Relaxed structures from a DFT study of interstitial H at the threading edge (a-type) dislocation in GaN (P63mc)

They can include metastable forms and reference structures, such as a clean host or a free molecule. Learned potentials proposed many of the starting structures, and made any amorphous part.

The defect in the dipole's cell (Ga340HN340, charge -3), relaxed in r2SCAN:
681
Lattice="27.1054 0 -0.0001 1.511 27.6512 -0.0001 0 0 10.3674" pbc="T T T"
Ga 4.12 4.733 -0.001
Ga 7.868 4.751 0
Ga 19.523 7.013 0
Ga 22.717 7.035 -0.001
Ga 16.337 7.073 -0.001
Ga 17.976 9.81 0.003
Ga 21.074 9.778 0.003
Ga 14.911 9.94 0.004
Ga 24.163 9.853 0.003
Ga 27.195 10.041 0.004
Ga 11.898 10.129 0.004
Ga 3.012 10.372 0
Ga 8.971 10.413 0.001
Ga 19.521 12.555 0.001
Ga 22.577 12.577 0.001
Ga 16.492 12.686 0.003
Ga 25.593 12.758 0.002
Ga 13.502 12.895 0.003
Ga 1.446 13.053 0.002
Ga 10.528 13.122 0.005
Ga 4.454 13.262 0.005
Ga 7.516 13.283 0.006
Ga 18.033 15.41 -0.001
Ga 15.073 15.664 -0.001
Ga 26.99 15.763 -0.001
Ga 12.077 15.862 0.006
Ga 2.902 15.97 0.006
Ga 9.047 16.013 0.008
Ga 5.972 16.053 0.007
Ga 13.677 18.609 0.004
Ga 1.297 18.684 0.004
Ga 10.613 18.748 0.007
Ga 4.389 18.796 0.006
Ga 7.507 18.816 0.007
Ga 15.447 21.31 0.006
Ga 26.615 21.352 0.001
Ga 2.698 21.498 0.002
Ga 9.103 21.549 0.004
Ga 12.288 21.458 0.004
Ga 5.903 21.564 0.003
Ga 21.021 23.65 0.004
Ga 17.501 23.901 0.001
Ga 14.12 24.094 0
Ga 10.797 24.239 0
Ga 4.206 24.254 -0.001
Ga 7.505 24.295 0
Ga 15.935 26.664 0
Ga 26.145 26.669 -0.001
Ga 12.547 26.848 0
N 17.978 9.819 1.948
N 21.077 9.784 1.947
N 24.169 9.862 1.947
N 11.88 10.146 1.949
N 27.21 10.054 1.946
N 3.036 10.376 1.929
N 8.943 10.419 1.93
N 5.989 10.65 1.907
N 19.526 12.564 1.937
N 22.574 12.585 1.936
N 16.501 12.702 1.945
N 25.585 12.773 1.942
N 13.508 12.914 1.948
N 1.439 13.064 1.941
N 10.532 13.134 1.944
N 4.44 13.291 1.936
N 7.527 13.312 1.937
N 21.038 15.295 1.908
N 18.041 15.424 1.933
N 24.03 15.468 1.93
N 15.078 15.681 1.945
N 26.981 15.778 1.941
N 12.083 15.877 1.948
N 2.892 15.986 1.944
N 9.057 16.029 1.947
N 5.972 16.066 1.946
N 19.569 18.098 1.903
N 22.494 18.118 1.9
N 16.679 18.438 1.932
N 25.381 18.493 1.931
N 13.671 18.62 1.948
N 1.299 18.693 1.945
N 4.391 18.8 1.95
N 18.535 21.154 1.941
N 23.519 21.175 1.939
N 19.521 1.527 1.963
N 16.194 1.586 1.964
N 22.855 1.573 1.963
N 26.249 1.731 1.962
N 12.819 1.75 1.963
N 2.558 1.916 1.965
N 9.423 1.931 1.965
N 5.994 2.094 1.972
N 17.884 4.279 1.96
N 21.162 4.265 1.959
N 24.467 4.338 1.96
N 14.591 4.374 1.961
N 0.724 4.5 1.962
N 11.248 4.54 1.963
N 4.163 4.713 1.97
N 7.824 4.733 1.972
N 19.524 7.013 1.955
N 22.731 7.034 1.955
N 16.326 7.077 1.956
N 25.951 7.148 1.956
N 13.125 7.215 1.958
N 2.09 7.365 1.954
N 9.896 7.418 1.956
N 5.212 7.799 1.956
N 6.781 7.81 1.957
N 14.907 9.955 1.951
N 7.51 18.82 1.952
N 10.615 18.757 1.951
N 15.448 21.306 1.962
N 26.62 21.346 1.955
N 2.701 21.487 1.955
N 9.105 21.541 1.957
N 12.29 21.452 1.957
N 5.905 21.554 1.956
N 21.031 23.618 1.978
N 17.489 23.887 1.967
N 24.58 23.902 1.964
N 14.117 24.07 1.962
N 27.973 24.088 1.959
N 4.206 24.23 1.96
N 10.798 24.218 1.961
N 7.506 24.275 1.961
N 19.348 26.451 1.968
N 22.716 26.451 1.967
N 15.933 26.639 1.965
N 26.147 26.639 1.963
N 2.447 26.82 1.962
N 12.548 26.821 1.963
N 5.832 26.975 1.965
N 9.177 26.975 1.965
Ga 19.907 19.943 2.423
Ga 22.15 19.962 2.438
Ga 17.851 0.661 2.589
Ga 21.191 0.66 2.589
Ga 14.471 0.825 2.592
Ga 24.585 0.823 2.591
Ga 0.888 1.006 2.592
Ga 11.084 1.009 2.593
Ga 4.308 1.179 2.589
Ga 7.679 1.18 2.59
Ga 16.22 3.432 2.591
Ga 19.52 3.372 2.591
Ga 22.828 3.417 2.59
Ga 12.884 3.588 2.591
Ga 26.182 3.566 2.591
Ga 2.48 3.754 2.595
Ga 9.501 3.772 2.595
Ga 5.995 3.971 2.596
Ga 17.91 6.119 2.593
Ga 21.134 6.104 2.593
Ga 14.689 6.214 2.593
Ga 24.37 6.175 2.592
Ga 0.525 6.332 2.592
Ga 11.453 6.376 2.592
Ga 3.815 6.529 2.594
Ga 8.179 6.551 2.595
Ga 19.52 8.849 2.596
Ga 16.404 8.916 2.597
Ga 22.648 8.87 2.596
Ga 25.755 8.981 2.598
Ga 13.326 9.055 2.599
Ga 1.699 9.184 2.6
Ga 10.294 9.245 2.6
Ga 4.611 9.551 2.595
Ga 7.379 9.568 2.595
Ga 21.057 11.614 2.593
Ga 17.981 11.652 2.595
Ga 24.13 11.694 2.595
Ga 14.946 11.798 2.598
Ga 27.152 11.894 2.596
Ga 11.948 11.996 2.597
Ga 3.008 12.194 2.597
Ga 8.974 12.238 2.598
Ga 5.989 12.404 2.599
Ga 19.514 14.387 2.586
Ga 22.572 14.407 2.585
Ga 16.497 14.54 2.594
Ga 25.585 14.607 2.592
Ga 13.524 14.765 2.595
Ga 1.441 14.896 2.595
Ga 10.529 14.967 2.598
Ga 4.449 15.095 2.6
Ga 7.508 15.117 2.601
Ga 21.034 17.099 2.561
Ga 18.052 17.255 2.58
Ga 24.02 17.295 2.58
Ga 15.126 17.534 2.59
Ga 26.946 17.618 2.59
Ga 12.11 17.718 2.597
Ga 2.869 17.811 2.597
Ga 5.956 17.889 2.599
Ga 9.05 17.855 2.599
Ga 16.949 20.262 2.594
Ga 25.118 20.311 2.594
Ga 1.143 20.52 2.594
Ga 13.832 20.455 2.596
Ga 4.319 20.63 2.595
Ga 10.678 20.59 2.596
Ga 7.503 20.652 2.595
Ga 19.136 22.899 2.587
Ga 22.922 22.924 2.584
Ga 15.744 23.123 2.587
Ga 26.333 23.161 2.584
Ga 2.572 23.318 2.588
Ga 12.422 23.286 2.59
Ga 5.867 23.392 2.591
Ga 9.14 23.379 2.591
Ga 21.03 25.522 2.584
Ga 17.592 25.714 2.592
Ga 24.477 25.728 2.59
Ga 14.199 25.901 2.592
Ga 27.891 25.917 2.59
Ga 4.17 26.071 2.59
Ga 7.505 26.121 2.59
Ga 10.833 26.06 2.59
N 17.914 6.127 4.547
N 21.127 6.114 4.546
N 14.714 6.218 4.546
N 24.346 6.184 4.545
N 0.444 6.328 4.542
N 11.537 6.368 4.543
N 3.559 6.496 4.523
N 8.44 6.517 4.524
N 19.517 8.845 4.54
N 16.406 8.907 4.541
N 22.642 8.865 4.54
N 13.343 9.043 4.54
N 25.739 8.972 4.538
N 1.661 9.17 4.535
N 10.335 9.226 4.537
N 4.54 9.54 4.507
N 7.454 9.557 4.508
N 17.97 11.633 4.535
N 21.057 11.598 4.533
N 24.139 11.676 4.533
N 14.939 11.782 4.539
N 27.159 11.881 4.536
N 11.943 11.977 4.541
N 3.005 12.191 4.529
N 8.98 12.233 4.53
N 5.991 12.37 4.519
N 19.502 14.352 4.519
N 22.588 14.373 4.518
N 16.491 14.526 4.532
N 25.594 14.595 4.53
N 13.514 14.744 4.54
N 1.449 14.885 4.534
N 10.521 14.954 4.539
N 4.457 15.078 4.534
N 7.501 15.099 4.535
N 21.04 17.015 4.478
N 18.078 17.246 4.509
N 24 17.288 4.508
N 15.139 17.513 4.537
N 26.933 17.605 4.534
N 12.112 17.703 4.543
N 2.866 17.799 4.54
N 9.047 17.842 4.543
N 5.952 17.879 4.542
N 20.246 19.861 4.493
N 21.819 19.872 4.497
N 17.109 20.243 4.547
N 24.962 20.296 4.544
N 28.199 20.514 4.548
N 4.304 20.629 4.548
N 7.502 20.65 4.549
N 17.847 0.69 4.557
N 21.195 0.691 4.556
N 14.472 0.85 4.555
N 24.584 0.852 4.554
N 0.885 1.034 4.555
N 11.086 1.032 4.556
N 4.311 1.21 4.56
N 7.677 1.21 4.56
N 19.52 3.393 4.552
N 22.826 3.44 4.552
N 16.221 3.452 4.552
N 12.894 3.605 4.553
N 26.172 3.587 4.552
N 2.463 3.771 4.559
N 9.519 3.785 4.559
N 5.996 4.035 4.572
N 13.883 20.445 4.552
N 10.692 20.585 4.55
N 19.199 22.933 4.56
N 22.87 22.954 4.556
N 15.769 23.129 4.555
N 26.311 23.169 4.551
N 2.564 23.329 4.551
N 12.429 23.293 4.554
N 5.865 23.4 4.552
N 9.141 23.386 4.552
N 21.032 25.567 4.563
N 17.599 25.735 4.559
N 24.472 25.752 4.557
N 14.202 25.92 4.556
N 27.887 25.941 4.554
N 4.172 26.094 4.555
N 7.505 26.137 4.554
N 10.831 26.08 4.556
Ga 4.885 7.713 5.09
Ga 7.111 7.728 5.091
Ga 19.52 1.543 5.181
Ga 16.191 1.605 5.181
Ga 22.857 1.596 5.181
Ga 12.822 1.768 5.182
Ga 26.245 1.753 5.182
Ga 2.554 1.938 5.181
Ga 9.428 1.949 5.182
Ga 5.995 2.127 5.179
Ga 17.884 4.287 5.182
Ga 21.16 4.275 5.181
Ga 14.596 4.381 5.18
Ga 24.461 4.35 5.18
Ga 0.706 4.508 5.177
Ga 11.267 4.543 5.177
Ga 4.119 4.732 5.183
Ga 7.869 4.75 5.183
Ga 19.523 7.013 5.184
Ga 22.717 7.035 5.183
Ga 16.337 7.074 5.183
Ga 25.907 7.145 5.181
Ga 13.17 7.208 5.181
Ga 1.944 7.351 5.182
Ga 10.045 7.4 5.182
Ga 17.976 9.811 5.187
Ga 21.074 9.777 5.186
Ga 14.913 9.945 5.187
Ga 24.163 9.854 5.187
Ga 27.193 10.045 5.187
Ga 11.898 10.13 5.188
Ga 3.012 10.373 5.184
Ga 8.971 10.414 5.184
Ga 5.991 10.572 5.174
Ga 19.52 12.553 5.186
Ga 22.579 12.574 5.185
Ga 16.498 12.697 5.186
Ga 25.588 12.767 5.185
Ga 13.504 12.898 5.188
Ga 1.444 13.056 5.187
Ga 10.529 13.123 5.189
Ga 4.452 13.264 5.189
Ga 7.516 13.284 5.189
Ga 21.038 15.271 5.181
Ga 18.054 15.432 5.18
Ga 24.019 15.473 5.179
Ga 15.08 15.668 5.186
Ga 26.982 15.768 5.185
Ga 12.081 15.863 5.19
Ga 2.897 15.972 5.19
Ga 9.048 16.014 5.192
Ga 5.971 16.054 5.191
Ga 19.651 18.108 5.164
Ga 22.414 18.122 5.161
Ga 16.732 18.417 5.191
Ga 25.333 18.477 5.188
Ga 13.698 18.605 5.191
Ga 1.277 18.683 5.189
Ga 10.622 18.748 5.192
Ga 4.382 18.796 5.19
Ga 7.508 18.816 5.191
Ga 18.854 21.097 5.184
Ga 23.215 21.126 5.172
Ga 15.563 21.287 5.182
Ga 26.515 21.335 5.179
Ga 2.665 21.492 5.184
Ga 9.114 21.546 5.187
Ga 12.329 21.451 5.186
Ga 5.896 21.562 5.186
Ga 21.029 23.682 5.19
Ga 17.522 23.886 5.189
Ga 24.549 23.907 5.186
Ga 14.138 24.078 5.184
Ga 27.954 24.103 5.182
Ga 4.2 24.249 5.183
Ga 10.805 24.232 5.184
Ga 7.506 24.291 5.184
Ga 19.346 26.479 5.182
Ga 22.717 26.482 5.181
Ga 15.94 26.657 5.185
Ga 26.14 26.663 5.183
Ga 2.443 26.846 5.182
Ga 12.552 26.842 5.183
Ga 5.834 27 5.181
Ga 9.175 26.998 5.182
N 19.521 1.526 7.146
N 16.194 1.585 7.148
N 22.855 1.573 7.147
N 12.819 1.749 7.147
N 26.249 1.73 7.146
N 2.558 1.916 7.148
N 9.423 1.931 7.149
N 17.884 4.279 7.143
N 21.162 4.265 7.143
N 24.467 4.338 7.144
N 14.591 4.373 7.145
N 0.724 4.5 7.146
N 11.248 4.54 7.147
N 19.524 7.013 7.139
N 22.731 7.034 7.139
N 16.326 7.077 7.14
N 25.951 7.148 7.14
N 13.125 7.215 7.141
N 2.09 7.365 7.138
N 9.896 7.418 7.139
N 5.212 7.799 7.139
N 6.781 7.81 7.14
N 17.978 9.819 7.132
N 21.077 9.784 7.13
N 24.169 9.862 7.131
N 14.907 9.955 7.134
N 11.88 10.147 7.133
N 27.21 10.054 7.129
N 3.036 10.376 7.113
N 8.943 10.419 7.114
N 5.989 10.65 7.09
N 19.526 12.564 7.121
N 22.574 12.586 7.12
N 16.502 12.703 7.126
N 25.584 12.773 7.124
N 13.508 12.915 7.132
N 1.439 13.064 7.125
N 10.532 13.134 7.128
N 4.44 13.291 7.12
N 7.527 13.312 7.121
N 21.038 15.297 7.102
N 18.042 15.426 7.11
N 24.029 15.468 7.109
N 15.078 15.682 7.129
N 26.981 15.778 7.125
N 12.084 15.878 7.132
N 2.891 15.986 7.128
N 9.057 16.029 7.131
N 5.972 16.066 7.13
N 19.571 18.103 7.066
N 22.495 18.122 7.066
N 16.683 18.437 7.125
N 25.379 18.493 7.121
N 13.674 18.62 7.131
N 1.298 18.692 7.128
N 4.39 18.8 7.133
N 7.51 18.82 7.135
N 10.617 18.756 7.134
N 18.576 21.141 7.095
N 23.487 21.163 7.089
N 15.46 21.305 7.123
N 26.612 21.346 7.121
N 2.698 21.487 7.134
N 9.106 21.541 7.138
N 12.295 21.452 7.135
N 5.904 21.554 7.138
N 24.578 23.895 7.149
N 14.118 24.068 7.144
N 27.973 24.086 7.142
N 4.206 24.229 7.143
N 10.798 24.217 7.144
N 7.506 24.275 7.144
N 15.934 26.638 7.148
N 26.147 26.637 7.146
N 2.447 26.82 7.145
N 12.548 26.821 7.146
N 5.832 26.974 7.148
N 9.178 26.975 7.148
N 5.994 2.094 7.155
N 4.163 4.713 7.154
N 7.824 4.733 7.155
N 21.034 23.619 7.169
N 17.492 23.88 7.152
N 19.349 26.45 7.153
N 22.716 26.451 7.152
Ga 21.035 17.111 7.746
Ga 22.153 19.948 7.709
Ga 17.851 0.659 7.774
Ga 21.191 0.659 7.773
Ga 14.471 0.824 7.775
Ga 24.585 0.822 7.774
Ga 0.888 1.005 7.775
Ga 11.084 1.008 7.776
Ga 4.308 1.179 7.772
Ga 7.679 1.18 7.773
Ga 16.22 3.432 7.775
Ga 19.52 3.372 7.775
Ga 22.828 3.417 7.774
Ga 12.884 3.588 7.775
Ga 26.182 3.565 7.775
Ga 2.48 3.754 7.778
Ga 9.501 3.772 7.778
Ga 5.995 3.971 7.779
Ga 17.91 6.119 7.777
Ga 21.134 6.104 7.777
Ga 14.689 6.214 7.776
Ga 24.37 6.175 7.776
Ga 0.525 6.332 7.775
Ga 11.453 6.376 7.776
Ga 3.815 6.529 7.777
Ga 8.179 6.551 7.778
Ga 19.52 8.849 7.779
Ga 16.404 8.916 7.781
Ga 22.648 8.87 7.78
Ga 25.755 8.981 7.781
Ga 13.326 9.055 7.782
Ga 1.699 9.184 7.783
Ga 10.294 9.244 7.784
Ga 4.611 9.551 7.778
Ga 7.38 9.567 7.778
Ga 21.057 11.614 7.777
Ga 17.981 11.653 7.779
Ga 24.13 11.694 7.779
Ga 14.946 11.798 7.781
Ga 27.152 11.894 7.779
Ga 11.948 11.996 7.781
Ga 3.008 12.194 7.781
Ga 8.974 12.238 7.782
Ga 5.989 12.404 7.782
Ga 19.511 14.388 7.772
Ga 22.575 14.408 7.772
Ga 16.499 14.541 7.776
Ga 25.584 14.607 7.774
Ga 13.524 14.765 7.78
Ga 1.441 14.896 7.779
Ga 10.53 14.967 7.782
Ga 4.449 15.095 7.784
Ga 7.508 15.117 7.784
Ga 18.062 17.256 7.771
Ga 24.015 17.295 7.764
Ga 15.126 17.534 7.78
Ga 26.947 17.618 7.778
Ga 12.111 17.718 7.781
Ga 2.869 17.812 7.781
Ga 5.956 17.889 7.782
Ga 9.051 17.855 7.782
Ga 19.883 19.921 7.787
Ga 16.957 20.27 7.775
Ga 25.111 20.318 7.763
Ga 1.139 20.521 7.769
Ga 13.838 20.457 7.771
Ga 4.318 20.631 7.775
Ga 10.68 20.591 7.776
Ga 7.504 20.653 7.777
Ga 19.136 22.886 7.785
Ga 22.924 22.909 7.778
Ga 15.743 23.12 7.771
Ga 26.335 23.158 7.768
Ga 2.573 23.318 7.771
Ga 12.421 23.285 7.772
Ga 5.868 23.391 7.774
Ga 9.14 23.379 7.774
Ga 21.031 25.518 7.773
Ga 17.593 25.71 7.774
Ga 24.477 25.724 7.771
Ga 14.199 25.901 7.773
Ga 27.891 25.917 7.772
Ga 4.17 26.071 7.772
Ga 7.505 26.121 7.773
Ga 10.833 26.06 7.773
N 17.848 0.687 9.741
N 21.194 0.688 9.741
N 14.47 0.855 9.738
N 24.586 0.857 9.737
N 0.887 1.038 9.739
N 11.084 1.037 9.739
N 4.312 1.213 9.743
N 7.676 1.212 9.744
N 19.52 3.391 9.736
N 22.825 3.44 9.735
N 16.221 3.451 9.736
N 12.893 3.607 9.736
N 26.172 3.589 9.735
N 2.464 3.773 9.742
N 9.518 3.787 9.743
N 17.914 6.126 9.73
N 21.127 6.113 9.73
N 14.714 6.217 9.73
N 24.345 6.183 9.729
N 0.444 6.328 9.726
N 11.537 6.368 9.726
N 3.56 6.496 9.707
N 8.44 6.517 9.708
N 19.517 8.844 9.724
N 16.406 8.906 9.725
N 22.642 8.865 9.723
N 13.342 9.04 9.724
N 25.739 8.971 9.722
N 1.663 9.167 9.718
N 10.335 9.225 9.72
N 4.54 9.539 9.69
N 7.454 9.556 9.691
N 17.971 11.633 9.719
N 21.057 11.598 9.716
N 24.138 11.676 9.717
N 14.934 11.774 9.722
N 27.163 11.874 9.719
N 11.941 11.975 9.724
N 3.007 12.188 9.712
N 8.979 12.232 9.714
N 5.991 12.368 9.702
N 19.501 14.356 9.704
N 22.588 14.379 9.704
N 16.474 14.505 9.714
N 25.61 14.578 9.712
N 13.507 14.739 9.724
N 1.457 14.88 9.718
N 10.518 14.952 9.723
N 4.46 15.075 9.717
N 7.501 15.097 9.719
N 21.037 17.056 9.669
N 18.021 17.195 9.695
N 24.053 17.248 9.691
N 15.108 17.506 9.722
N 26.962 17.596 9.718
N 12.097 17.7 9.727
N 2.879 17.796 9.723
N 9.042 17.84 9.726
N 5.956 17.877 9.725
N 19.713 19.816 9.681
N 22.35 19.844 9.672
N 16.89 20.268 9.72
N 25.149 20.314 9.714
N 13.807 20.45 9.729
N 1.156 20.516 9.725
N 4.323 20.629 9.729
N 7.5 20.65 9.731
N 10.667 20.585 9.731
N 22.918 22.949 9.748
N 15.737 23.145 9.741
N 26.338 23.182 9.737
N 2.575 23.335 9.735
N 12.415 23.299 9.737
N 5.868 23.403 9.735
N 9.136 23.389 9.736
N 17.589 25.746 9.741
N 24.48 25.764 9.738
N 14.194 25.932 9.738
N 27.894 25.951 9.736
N 4.174 26.098 9.738
N 7.504 26.14 9.738
N 10.827 26.085 9.739
N 5.996 4.036 9.755
N 19.147 22.931 9.752
N 21.031 25.549 9.75
H 21.321 20.037 9.87
Ga 4.885 7.712 10.274
Ga 7.111 7.728 10.275
Ga 19.579 18.106 10.344
Ga 19.52 1.542 10.364
Ga 16.192 1.604 10.365
Ga 22.856 1.595 10.364
Ga 12.82 1.77 10.366
Ga 26.246 1.756 10.365
Ga 2.555 1.94 10.365
Ga 9.426 1.952 10.365
Ga 5.995 2.129 10.363
Ga 17.884 4.287 10.365
Ga 21.16 4.275 10.365
Ga 14.597 4.381 10.364
Ga 24.46 4.35 10.363
Ga 0.706 4.508 10.361
Ga 11.266 4.544 10.361
Ga 25.907 7.145 10.365
Ga 13.17 7.207 10.365
Ga 1.944 7.35 10.366
Ga 10.045 7.4 10.366
Ga 5.991 10.572 10.357
Ga 21.036 15.293 10.353
Ga 24.039 15.453 10.365
Ga 22.481 18.09 10.351
Ga 16.701 18.426 10.352
Ga 25.368 18.479 10.357
Ga 18.609 21.097 10.356
Ga 23.474 21.15 10.362
Ga 24.569 23.926 10.366
Ga 27.969 24.116 10.366
Ga 19.345 26.473 10.363
Ga 22.716 26.476 10.363
Ga 2.447 26.852 10.366
Ga 5.835 27.003 10.365
Ga 9.173 27.002 10.366
